Relaxed structures from a DFT study of F on C's site next to N on C's site in SiC (P63mc)

They can include metastable forms and reference structures, such as a clean host or a free molecule. Learned potentials proposed many of the starting structures, and made any amorphous part.

A periodic cell (C198FNSi200, charge -1, net moment 1 μB), relaxed in HSE06:
400
Lattice="15.3642 0 0 -7.6821 13.3058 0 0 0 20.1129" pbc="T T T"
Si 3.073 0.005 -0.002
Si 6.146 0.004 0
Si -1.536 2.662 -0.001
Si 1.537 2.663 0
Si 4.606 2.665 -0.002
Si 7.684 2.662 -0.001
Si 10.755 2.662 -0.001
Si -3.071 5.325 -0.002
Si 0.004 5.326 0.001
Si -1.522 7.987 0.002
Si 1.561 7.986 0.013
Si 0.005 10.646 0.001
Si 3.083 10.63 0.013
Si 1.538 13.303 0.002
Si 4.609 13.301 0.001
Si 4.743 7.957 0.11
Si 6.141 7.156 1.811
C 7.794 7.999 1.765
C 3.067 0.006 1.885
C 6.138 0.011 1.886
C 9.202 0.025 1.888
C 12.284 0.002 1.887
C 15.356 0.001 1.882
C 1.526 2.659 1.886
C 4.604 2.677 1.888
C 7.673 2.682 1.888
C 10.751 2.664 1.886
C 13.823 2.662 1.886
C -0.007 5.324 1.886
C 3.056 5.316 1.882
C 6.137 5.315 1.858
C 9.216 5.321 1.881
C 12.288 5.323 1.885
C -4.594 7.983 1.88
C -1.544 7.985 1.887
C 1.493 7.997 1.89
C -6.148 10.646 1.877
C -3.079 10.649 1.883
C 6.141 10.64 1.878
C -0.019 10.657 1.887
C 3.015 10.7 1.888
Si -0.005 1.771 2.511
Si 3.068 1.783 2.511
Si 6.138 1.787 2.513
Si 9.206 1.791 2.514
Si 12.288 1.773 2.513
Si -1.538 4.437 2.512
Si 1.534 4.441 2.512
Si 10.751 4.437 2.511
Si 4.596 4.464 2.512
Si 7.669 4.461 2.52
Si -3.071 7.099 2.511
Si -0.006 7.101 2.516
Si 3.082 7.15 2.471
Si 9.227 7.097 2.492
Si 7.675 9.737 2.488
Si -4.615 9.757 2.506
Si -1.545 9.76 2.512
Si 1.517 9.769 2.512
Si 4.534 9.751 2.452
Si -6.154 12.417 2.507
Si -3.079 12.424 2.511
Si -0.009 12.429 2.513
Si 3.053 12.439 2.52
Si 6.138 12.404 2.508
F 5.643 8.181 2.973
C -0.004 1.771 4.406
C 3.07 1.778 4.406
C 6.14 1.779 4.408
C 9.208 1.785 4.409
C 12.287 1.774 4.407
C -1.539 4.436 4.406
C 1.536 4.437 4.406
C 10.75 4.436 4.406
C 4.623 4.461 4.413
C 7.664 4.458 4.417
C -3.082 7.096 4.406
C 0.005 7.097 4.409
C 3.11 7.099 4.407
C 9.186 7.092 4.399
C 7.65 9.707 4.397
C -4.621 9.753 4.402
C -1.546 9.758 4.406
C 1.525 9.76 4.408
C 4.571 9.752 4.415
C -6.159 12.405 4.403
C -3.08 12.419 4.405
C -0.008 12.422 4.407
C 3.062 12.426 4.413
C 6.137 12.412 4.402
N 6.166 7.039 4.826
Si 6.138 0.002 5.026
Si 9.21 0.006 5.028
Si 1.532 2.663 5.025
Si 4.609 2.673 5.028
Si 7.67 2.672 5.032
Si 10.75 2.662 5.027
Si 13.824 2.661 5.025
Si 0.001 5.325 5.026
Si 3.072 5.332 5.022
Si 9.213 5.323 5.028
Si 12.288 5.323 5.025
Si -1.537 7.984 5.025
Si 1.556 7.983 5.021
Si 10.737 7.981 5.023
Si -3.084 10.642 5.023
Si -0.007 10.644 5.026
Si 3.061 10.644 5.034
Si 6.118 10.63 5.008
Si 9.194 10.621 5.019
Si -4.619 13.302 5.022
Si 4.603 13.303 5.025
Si 7.672 13.299 5.022
Si 6.145 5.331 5.101
Si 7.651 7.944 5.081
Si 4.639 7.964 5.081
C 6.14 -0.001 6.914
C 9.212 0.001 6.916
C 1.533 2.66 6.913
C 4.605 2.657 6.918
C 7.677 2.658 6.921
C 10.751 2.66 6.914
C 13.825 2.66 6.913
C -0.002 5.322 6.914
C 3.072 5.321 6.917
C 9.215 5.321 6.918
C 12.289 5.321 6.914
C -1.539 7.983 6.913
C 1.535 7.985 6.915
C 10.751 7.982 6.914
C -3.08 10.643 6.912
C -0.007 10.645 6.915
C 3.061 10.647 6.924
C 6.139 10.638 6.909
C 9.211 10.639 6.911
C -4.616 13.303 6.91
C 4.605 13.304 6.914
C 7.676 13.303 6.911
C 6.142 5.286 6.974
C 4.596 7.987 6.958
C 7.697 7.987 6.958
Si 1.531 0.885 7.538
Si 4.602 0.884 7.54
Si 7.678 0.885 7.544
Si 10.751 0.885 7.541
Si 13.824 0.885 7.54
Si -0.003 3.548 7.541
Si 3.07 3.548 7.543
Si 9.215 3.546 7.544
Si 12.289 3.547 7.541
Si -1.538 6.209 7.54
Si 1.536 6.211 7.541
Si 10.752 6.208 7.543
Si -3.075 8.868 7.539
Si -0.001 8.87 7.539
Si -4.617 11.529 7.536
Si -1.542 11.53 7.54
Si 1.53 11.533 7.545
Si 4.604 11.528 7.54
Si 7.674 11.526 7.536
Si 6.141 3.529 7.572
Si 4.606 6.203 7.565
Si 7.679 6.203 7.565
Si 3.064 8.875 7.558
Si 6.144 8.87 7.56
Si 9.223 8.872 7.559
C 1.534 0.886 9.431
C 4.606 0.884 9.434
C 7.68 0.884 9.437
C 10.752 0.886 9.434
C 13.825 0.886 9.433
C -0.002 3.548 9.434
C 3.071 3.546 9.437
C 9.216 3.546 9.437
C 12.29 3.547 9.434
C -1.538 6.209 9.433
C 1.535 6.209 9.436
C 10.754 6.208 9.436
C -3.073 8.869 9.433
C -0.002 8.87 9.434
C 3.067 8.872 9.448
C 6.145 8.871 9.448
C 9.224 8.872 9.447
C -4.612 11.53 9.431
C -1.539 11.53 9.434
C 1.532 11.532 9.438
C 4.607 11.53 9.435
C 7.68 11.53 9.432
C 6.144 3.535 9.457
C 4.606 6.206 9.452
C 7.683 6.205 9.452
Si 1.534 2.659 10.054
Si 4.605 2.655 10.063
Si 7.682 2.655 10.064
Si 10.754 2.659 10.055
Si 13.826 2.66 10.054
Si -3.073 5.321 10.054
Si -0.001 5.322 10.055
Si 3.069 5.32 10.061
Si 6.144 5.316 10.064
Si 9.22 5.319 10.06
Si -4.607 7.983 10.058
Si -1.536 7.983 10.054
Si 1.533 7.983 10.06
Si 4.606 7.984 10.063
Si 7.684 7.983 10.062
Si -6.147 10.646 10.057
Si -3.075 10.644 10.053
Si -0.002 10.644 10.056
Si 3.069 10.646 10.06
Si 6.144 10.645 10.058
Si -4.612 13.304 10.052
Si -1.539 13.304 10.055
Si 1.535 13.304 10.058
Si 4.607 13.304 10.054
Si 7.68 13.304 10.051
C 0 0.001 11.937
C 3.073 -0.001 11.939
C 6.146 -0.001 11.942
C 9.219 -0.001 11.944
C 12.29 0 11.941
C -1.537 2.661 11.94
C 1.535 2.66 11.94
C 4.607 2.658 11.946
C 7.685 2.658 11.947
C 10.756 2.66 11.942
C -3.071 5.321 11.94
C 0 5.322 11.941
C 3.071 5.321 11.945
C 6.146 5.319 11.947
C 9.222 5.319 11.943
C -4.605 7.982 11.942
C -1.534 7.983 11.941
C 1.536 7.983 11.945
C 4.609 7.983 11.946
C 7.685 7.983 11.944
C -6.145 10.647 11.941
C -3.072 10.644 11.939
C 0 10.644 11.943
C 3.072 10.646 11.945
C 6.145 10.647 11.942
Si 0 1.774 12.569
Si 3.071 1.773 12.571
Si 6.146 1.772 12.572
Si 9.221 1.772 12.574
Si 12.292 1.773 12.571
Si -1.535 4.435 12.57
Si 1.535 4.434 12.57
Si 4.608 4.433 12.572
Si 7.684 4.433 12.572
Si 10.758 4.433 12.571
Si -3.068 7.095 12.569
Si 0.002 7.096 12.574
Si 3.073 7.096 12.573
Si 6.147 7.096 12.571
Si 9.222 7.095 12.568
Si -4.608 9.758 12.568
Si -1.535 9.757 12.571
Si 1.538 9.757 12.575
Si 4.609 9.758 12.572
Si 7.683 9.759 12.568
Si -6.146 12.421 12.567
Si -3.073 12.418 12.569
Si 0.001 12.418 12.572
Si 3.074 12.417 12.575
Si 6.146 12.421 12.568
C 0.001 1.776 14.459
C 3.072 1.774 14.46
C 6.147 1.773 14.462
C 9.223 1.772 14.463
C 12.293 1.774 14.462
C -1.533 4.435 14.461
C 1.535 4.434 14.458
C 4.609 4.434 14.46
C 7.686 4.433 14.46
C 10.76 4.433 14.46
C -3.064 7.095 14.458
C 0.006 7.097 14.466
C 3.075 7.096 14.461
C 6.149 7.096 14.458
C 9.227 7.095 14.454
C -4.605 9.759 14.457
C -1.533 9.758 14.462
C 1.54 9.757 14.466
C 4.612 9.759 14.46
C 7.685 9.761 14.455
C -6.144 12.423 14.456
C -3.071 12.42 14.461
C 0.002 12.418 14.463
C 3.075 12.416 14.468
C 6.148 12.425 14.454
Si 0.001 0.003 15.081
Si 3.074 0.002 15.083
Si 6.148 0 15.085
Si 12.294 0 15.086
Si -1.535 2.661 15.084
Si 1.537 2.662 15.083
Si 4.609 2.661 15.081
Si 7.686 2.66 15.082
Si 10.758 2.66 15.085
Si -3.068 5.322 15.083
Si 0.003 5.322 15.086
Si 3.071 5.321 15.08
Si 6.148 5.322 15.078
Si 9.224 5.321 15.079
Si -4.6 7.982 15.074
Si -1.53 7.983 15.085
Si 1.545 7.984 15.094
Si 4.612 7.984 15.084
Si 7.689 7.984 15.072
Si -6.143 10.65 15.074
Si -3.07 10.645 15.083
Si 0.003 10.644 15.087
Si 3.077 10.639 15.095
Si 6.148 10.652 15.074
Si 1.539 13.304 15.088
C 7.699 7.986 16.947
C 6.15 10.658 16.946
C 0.003 0.004 16.965
C 3.076 0.004 16.967
C 6.148 0.001 16.97
C 12.294 0.001 16.97
C -1.534 2.662 16.969
C 1.538 2.663 16.967
C 4.609 2.661 16.964
C 7.687 2.658 16.964
C 10.758 2.661 16.97
C -3.068 5.323 16.968
C 0.003 5.323 16.97
C 3.07 5.321 16.956
C 6.149 5.319 16.957
C 9.226 5.321 16.961
C -4.592 7.982 16.953
C -1.526 7.985 16.969
C 1.551 7.985 16.981
C 4.621 7.984 16.959
C -3.068 10.647 16.967
C 0.005 10.645 16.971
C 3.079 10.635 16.983
C -6.139 10.655 16.952
C 1.54 13.303 16.971
Si 1.538 0.89 17.598
Si 4.611 0.89 17.599
Si 7.686 0.886 17.6
Si 10.758 0.886 17.601
Si 13.83 0.887 17.599
Si 0.002 3.55 17.6
Si 6.148 3.544 17.585
Si 9.221 3.549 17.596
Si 12.294 3.549 17.599
Si 3.074 3.552 17.597
Si -1.531 6.211 17.6
Si 1.542 6.21 17.604
Si 4.606 6.209 17.589
Si 7.686 6.21 17.577
Si 10.76 6.212 17.593
Si -3.061 8.872 17.596
Si 0.013 8.871 17.605
Si 3.1 8.858 17.637
Si 6.16 8.885 17.571
Si 9.241 8.881 17.565
Si -4.605 11.536 17.595
Si -1.531 11.533 17.6
Si 1.543 11.528 17.606
Si 4.614 11.53 17.602
Si 7.685 11.534 17.592
C 4.601 6.188 19.449
C 6.205 8.908 19.417
C 9.277 8.894 19.436
C 1.537 0.891 19.489
C 4.61 0.891 19.491
C 7.685 0.887 19.492
C 10.756 0.888 19.491
C 13.827 0.889 19.49
C -0.001 3.55 19.491
C 3.07 3.547 19.487
C 6.151 3.528 19.471
C 9.22 3.55 19.487
C 12.292 3.55 19.49
C -1.534 6.211 19.491
C 1.538 6.21 19.493
C 7.686 6.212 19.463
C 10.758 6.212 19.485
C 3.124 8.844 19.541
C -3.054 8.874 19.486
C 0.015 8.873 19.493
C -4.601 11.541 19.486
C -1.533 11.536 19.49
C 1.543 11.528 19.492
C 4.613 11.531 19.492
C 7.69 11.542 19.482
Si 7.744 8.022 20.014
Si 0.002 0.001 20.109
Si 3.08 5.328 20.109
Si 6.13 5.302 20.051
Si 9.216 5.326 20.104
Si -4.59 7.99 20.103
Si -3.068 10.649 20.11
Si 6.152 10.638 20.103
Si -6.138 10.653 20.099

A periodic cell (C198FNSi200, charge -1, net moment 1 μB), relaxed in HSE06:
400
Lattice="15.3642 0 0 -7.6821 13.3058 0 0 0 20.1129" pbc="T T T"
Si 3.066 0.008 0.002
Si 6.14 0.008 0.001
Si -1.535 2.661 -0.001
Si 1.537 2.669 0.003
Si 4.606 2.672 0
Si 7.687 2.657 -0.002
Si 10.757 2.658 0
Si -3.067 5.324 -0.001
Si 0.008 5.332 0.001
Si 4.756 7.876 0.007
Si -1.524 7.989 0.001
Si 1.554 7.992 0.004
Si 3.078 10.628 0.009
Si -3.077 10.65 -0.002
Si -0.004 10.651 0.001
Si 1.537 13.3 0.003
Si 4.605 13.296 0.001
Si 7.675 13.298 0.001
Si 6.184 7.136 1.739
C 6.154 5.304 1.844
C 7.808 7.999 1.762
C 3.058 0.013 1.888
C 6.127 0.022 1.888
C 9.2 0.018 1.89
C 1.537 2.687 1.889
C 4.6 2.699 1.89
C 7.677 2.678 1.888
C 10.756 2.66 1.887
C 13.826 2.661 1.886
C -3.069 5.322 1.885
C 0.001 5.335 1.886
C 9.224 5.319 1.88
C 3.108 5.44 1.887
C -4.594 7.983 1.88
C -1.548 7.992 1.887
C 1.468 8.023 1.88
C 6.05 10.545 1.885
C 9.193 10.642 1.881
C -3.094 10.654 1.885
C -0.038 10.67 1.888
C 3.01 10.685 1.886
C 4.597 13.299 1.887
C 7.657 13.286 1.887
Si -0.005 1.773 2.512
Si 3.069 1.795 2.511
Si 6.134 1.801 2.513
Si 9.209 1.786 2.514
Si 12.291 1.767 2.513
Si -1.53 4.437 2.513
Si 10.758 4.434 2.51
Si 1.561 4.49 2.51
Si 4.61 4.494 2.514
Si 7.676 4.456 2.517
Si -3.072 7.1 2.51
Si -0.014 7.109 2.512
Si 9.232 7.095 2.494
Si 3.08 7.345 2.52
Si 7.652 9.719 2.49
Si -4.629 9.756 2.507
Si -1.558 9.768 2.513
Si 1.495 9.785 2.513
Si -6.162 12.413 2.508
Si -3.088 12.43 2.512
Si -0.021 12.438 2.514
Si 3.051 12.431 2.516
Si 6.107 12.362 2.506
Si 4.403 9.643 2.588
F 5.6 8.075 2.943
C -0.002 1.773 4.405
C 3.072 1.784 4.406
C 6.139 1.785 4.408
C 9.209 1.785 4.409
C 12.289 1.771 4.407
C -1.535 4.438 4.406
C 1.543 4.449 4.405
C 10.753 4.436 4.406
C 4.626 4.472 4.415
C 7.666 4.461 4.417
C -3.082 7.097 4.406
C 0.005 7.104 4.409
C 3.11 7.115 4.43
C 9.185 7.092 4.401
C 7.644 9.705 4.401
C -4.625 9.754 4.403
C -1.551 9.762 4.407
C 1.52 9.767 4.412
C -6.16 12.405 4.403
C -3.084 12.422 4.406
C -0.013 12.427 4.409
C 3.06 12.421 4.413
C 6.134 12.403 4.403
C 4.577 9.745 4.478
N 6.167 7.047 4.852
Si 3.061 0.001 5.022
Si 6.135 0.008 5.026
Si 9.208 0.006 5.029
Si 1.534 2.67 5.02
Si 4.609 2.681 5.027
Si 7.671 2.674 5.031
Si 10.752 2.662 5.026
Si 13.826 2.661 5.024
Si -3.074 5.323 5.025
Si 0.003 5.33 5.025
Si 3.077 5.341 5.027
Si 9.216 5.323 5.029
Si -1.54 7.987 5.026
Si 1.55 7.994 5.033
Si 10.736 7.982 5.024
Si -3.088 10.646 5.024
Si 6.125 10.631 5.031
Si 9.191 10.621 5.02
Si -0.014 10.65 5.029
Si 4.602 13.299 5.025
Si 7.67 13.298 5.019
Si 6.149 5.336 5.106
Si 7.652 7.946 5.09
Si 4.642 7.959 5.124
Si 3.053 10.646 5.056
C 3.064 0 6.91
C 6.138 0.002 6.915
C 9.211 0.001 6.917
C 1.533 2.664 6.911
C 4.604 2.661 6.918
C 7.678 2.659 6.921
C 10.752 2.66 6.914
C 13.825 2.661 6.913
C -0.001 5.325 6.914
C 3.073 5.325 6.923
C 9.216 5.322 6.919
C 12.29 5.322 6.913
C -1.54 7.985 6.914
C 1.533 7.989 6.923
C 10.752 7.983 6.915
C -3.082 10.646 6.912
C -0.01 10.648 6.918
C 3.057 10.65 6.939
C 6.142 10.64 6.925
C 9.21 10.641 6.913
C 4.605 13.303 6.915
C 7.675 13.303 6.91
C 6.144 5.287 6.98
C 4.598 7.986 6.987
C 7.7 7.989 6.966
Si 1.529 0.888 7.536
Si 4.6 0.887 7.54
Si 7.677 0.886 7.544
Si 10.751 0.886 7.542
Si 13.823 0.886 7.54
Si 9.216 3.546 7.545
Si 12.289 3.548 7.54
Si -0.003 3.55 7.54
Si 3.069 3.55 7.544
Si -1.538 6.211 7.54
Si 1.536 6.212 7.546
Si 10.753 6.209 7.543
Si -3.076 8.871 7.54
Si -0.005 8.873 7.544
Si -4.619 11.532 7.537
Si -1.545 11.533 7.542
Si 4.604 11.53 7.549
Si 7.676 11.53 7.544
Si 6.142 3.529 7.574
Si 4.608 6.2 7.577
Si 7.681 6.203 7.569
Si 3.062 8.876 7.572
Si 6.149 8.871 7.574
Si 9.225 8.874 7.564
Si 1.525 11.536 7.553
C 1.533 0.887 9.43
C 4.605 0.885 9.434
C 7.68 0.884 9.437
C 10.752 0.886 9.435
C 13.825 0.887 9.433
C -0.002 3.549 9.433
C 3.071 3.546 9.438
C 9.217 3.545 9.437
C 12.29 3.548 9.433
C -1.537 6.21 9.433
C 1.535 6.211 9.439
C 10.755 6.209 9.436
C -3.073 8.871 9.433
C -0.003 8.872 9.437
C -4.613 11.532 9.432
C -1.541 11.532 9.435
C 1.53 11.534 9.443
C 4.607 11.531 9.441
C 7.681 11.532 9.437
C 6.144 3.534 9.458
C 4.607 6.204 9.461
C 7.684 6.206 9.455
C 3.066 8.873 9.457
C 6.147 8.872 9.458
C 9.225 8.874 9.451
Si -0.002 0 10.054
Si 3.069 -0.001 10.053
Si 6.142 -0.001 10.056
Si 9.216 0 10.06
Si 12.289 0 10.057
Si -1.538 2.661 10.054
Si 1.534 2.66 10.054
Si 4.604 2.655 10.063
Si 7.683 2.655 10.064
Si 10.754 2.659 10.055
Si -3.072 5.322 10.054
Si -0.001 5.323 10.055
Si 3.069 5.319 10.064
Si 6.146 5.315 10.067
Si 9.221 5.319 10.06
Si -4.606 7.984 10.06
Si -1.537 7.984 10.055
Si 1.531 7.984 10.064
Si 4.607 7.983 10.067
Si 7.686 7.983 10.066
Si -6.145 10.647 10.06
Si -3.076 10.645 10.054
Si -0.005 10.645 10.059
Si 3.068 10.647 10.064
Si 6.145 10.647 10.063
C 0 0.001 11.939
C 3.072 0 11.94
C 6.145 -0.001 11.942
C 9.219 -0.001 11.945
C 12.29 0 11.942
C -1.536 2.66 11.941
C 1.535 2.659 11.94
C 4.607 2.657 11.946
C 7.686 2.656 11.946
C 10.757 2.659 11.941
C -3.07 5.321 11.939
C -0.001 5.322 11.941
C 3.07 5.32 11.946
C 6.148 5.318 11.948
C 9.224 5.319 11.942
C -4.604 7.982 11.943
C -1.535 7.983 11.942
C 1.534 7.983 11.947
C 4.609 7.983 11.948
C 7.686 7.983 11.946
C -6.144 10.647 11.943
C -3.073 10.645 11.941
C -0.001 10.644 11.945
C 3.072 10.646 11.948
C 6.146 10.647 11.945
Si 0 1.774 12.571
Si 3.07 1.773 12.572
Si 6.146 1.772 12.573
Si 9.222 1.771 12.574
Si 12.293 1.773 12.571
Si -1.535 4.434 12.571
Si 1.534 4.432 12.57
Si 4.609 4.432 12.571
Si 7.687 4.431 12.57
Si 10.76 4.432 12.569
Si -3.068 7.094 12.57
Si 0.001 7.096 12.574
Si 3.072 7.096 12.573
Si 6.148 7.095 12.57
Si 9.224 7.094 12.568
Si -4.608 9.758 12.57
Si -1.537 9.757 12.572
Si 1.536 9.757 12.576
Si 4.609 9.758 12.573
Si 7.684 9.759 12.57
Si -6.146 12.421 12.57
Si -3.074 12.419 12.571
Si 0 12.419 12.573
Si 3.073 12.418 12.576
Si 6.146 12.422 12.569
C 0.001 1.774 14.462
C 3.072 1.774 14.462
C 6.147 1.773 14.462
C 9.224 1.77 14.463
C 12.295 1.773 14.462
C -1.532 4.434 14.462
C 1.534 4.431 14.457
C 4.61 4.433 14.457
C 7.691 4.43 14.454
C 10.764 4.431 14.457
C -3.064 7.093 14.458
C 0.005 7.096 14.465
C 3.074 7.095 14.458
C 6.151 7.094 14.455
C 9.229 7.092 14.453
C -4.606 9.758 14.459
C -1.535 9.758 14.463
C 1.538 9.757 14.466
C 4.611 9.758 14.458
C 7.686 9.759 14.455
C -6.145 12.423 14.459
C -3.073 12.42 14.463
C 0.001 12.419 14.464
C 3.075 12.416 14.467
C 6.148 12.424 14.456
Si 0.001 0.001 15.085
Si 3.073 0.002 15.086
Si 6.146 0 15.087
Si 12.294 -0.001 15.086
Si -1.534 2.66 15.086
Si 1.537 2.661 15.086
Si 4.609 2.661 15.082
Si 7.688 2.658 15.08
Si 10.76 2.659 15.085
Si -3.067 5.32 15.083
Si 0.003 5.322 15.086
Si 3.07 5.318 15.073
Si 6.153 5.317 15.069
Si 9.229 5.318 15.073
Si -4.6 7.98 15.074
Si -1.531 7.983 15.086
Si 1.543 7.983 15.091
Si 4.612 7.982 15.076
Si 7.691 7.981 15.068
Si -6.144 10.649 15.076
Si -3.072 10.645 15.085
Si 0.002 10.645 15.087
Si 3.076 10.64 15.091
Si 6.148 10.65 15.072
Si 1.539 13.303 15.088
C 3.067 5.317 16.946
C 6.158 5.312 16.942
C 7.701 7.982 16.943
C 6.148 10.654 16.944
C 0.001 0 16.971
C 3.073 0.003 16.971
C 6.146 0.002 16.971
C -1.533 2.66 16.971
C 1.537 2.662 16.972
C 4.608 2.661 16.965
C 7.69 2.655 16.962
C 10.76 2.658 16.969
C -3.065 5.321 16.968
C 0.004 5.323 16.97
C 9.233 5.316 16.952
C -4.592 7.981 16.953
C -1.527 7.985 16.969
C 1.548 7.985 16.976
C 4.619 7.978 16.951
C -3.071 10.647 16.969
C 0.002 10.646 16.97
C 3.078 10.636 16.976
C -6.143 10.654 16.956
C 1.539 13.301 16.972
C 4.611 13.304 16.97
Si 1.535 0.889 17.604
Si 4.608 0.891 17.602
Si 7.686 0.884 17.601
Si 10.757 0.884 17.601
Si 13.828 0.886 17.602
Si 0.002 3.55 17.602
Si 6.151 3.539 17.583
Si 9.224 3.545 17.594
Si 12.295 3.547 17.6
Si 3.074 3.554 17.601
Si -1.53 6.211 17.6
Si 1.543 6.211 17.6
Si 4.612 6.194 17.555
Si 7.695 6.203 17.566
Si 10.762 6.209 17.592
Si -3.063 8.872 17.596
Si 0.01 8.873 17.603
Si 3.095 8.86 17.625
Si 6.16 8.878 17.556
Si 9.242 8.878 17.565
Si -4.609 11.536 17.598
Si -1.535 11.534 17.601
Si 1.541 11.525 17.605
Si 4.612 11.527 17.599
Si 7.679 11.529 17.598
C 4.613 6.147 19.404
C 7.706 6.198 19.446
C 6.196 8.892 19.406
C 9.273 8.891 19.435
C 1.529 0.891 19.496
C 4.603 0.895 19.494
C 7.684 0.883 19.492
C 10.755 0.884 19.492
C 13.824 0.886 19.492
C 6.156 3.521 19.466
C 9.224 3.544 19.486
C 12.293 3.548 19.491
C -0.001 3.553 19.493
C 3.069 3.558 19.495
C -1.532 6.213 19.491
C 1.54 6.217 19.489
C 10.764 6.211 19.484
C 3.126 8.843 19.527
C -3.058 8.876 19.487
C 0.011 8.878 19.489
C -4.612 11.541 19.49
C -1.541 11.539 19.491
C 1.538 11.524 19.493
C 4.605 11.527 19.488
C 7.672 11.527 19.493
Si 6.152 5.299 20.042
Si 7.743 8.004 20.006
Si 3.085 5.346 20.109
Si 9.226 5.32 20.1
Si -4.591 7.988 20.103
Si -6.148 10.647 20.104
Si 6.128 10.617 20.107
